Relaxed surfaces of SbI2V (P-3m1)

Miller indices refer to the conventional cell with roughly a = 4.1 Å, c = 17.9 Å. A slab's termination, or an adsorbate's site, needn't be the most stable one. Unless it was free, the lattice is the bulk crystal's, which may come from another functional.

A (0001) slab (16 I, 8 Sb and 8 V atoms), relaxed in r2SCAN+rVV10 with the first 12 atoms held:
32
Lattice="4.0832 0 0 0 14.0495 0 0 0 29.7027" pbc="T T F"
I 2.042 3.44 12.398
I 2.042 10.465 12.398
I 0 6.953 12.454
I 0 13.978 12.454
V 2.042 1.122 14.039
V 0 4.57 14.023
V 2.042 8.147 14.039
V 0 11.595 14.023
I 2.042 5.765 15.611
I 2.042 12.79 15.611
I 0 2.252 15.667
I 0 9.276 15.667
Sb 2.042 1.122 7.28
Sb 0 4.629 7.283
Sb 2.042 8.147 7.28
Sb 0 11.654 7.283
Sb 0 2.283 8.904
Sb 2.042 5.8 8.901
Sb 0 9.308 8.904
Sb 2.042 12.825 8.901
I 2.042 1.099 19.209
I 0 4.612 19.154
I 2.042 8.123 19.209
I 0 11.636 19.154
V 0 2.293 20.797
V 2.042 5.741 20.781
V 0 9.318 20.797
V 2.042 12.766 20.781
I 2.042 3.423 22.423
I 0 6.935 22.366
I 2.042 10.448 22.423
I 0 13.96 22.366

A (0001) slab (16 I, 8 Sb and 8 V atoms), relaxed in r2SCAN+rVV10:
32
Lattice="4.0832 0 0 0 14.0495 0 0 0 29.7096" pbc="T T F"
I 2.042 1.158 7.293
I 2.042 8.182 7.293
I 0 4.671 7.351
I 0 11.696 7.351
V 0 2.289 8.922
V 2.042 5.864 8.939
V 0 9.313 8.922
V 2.042 12.889 8.939
I 2.042 3.481 10.509
I 2.042 10.505 10.509
I 0 6.995 10.565
I 0 14.02 10.565
Sb 2.042 1.116 14.047
Sb 0 4.634 14.043
Sb 2.042 8.141 14.047
Sb 0 11.659 14.043
Sb 0 2.289 15.662
Sb 2.042 5.796 15.666
Sb 0 9.313 15.662
Sb 2.042 12.82 15.666
I 2.042 3.435 19.145
I 2.042 10.459 19.145
I 0 6.949 19.201
I 0 13.974 19.201
V 2.042 1.116 20.788
V 0 4.565 20.77
V 2.042 8.141 20.788
V 0 11.59 20.77
I 0 2.247 22.417
I 2.042 5.758 22.359
I 0 9.272 22.417
I 2.042 12.783 22.359
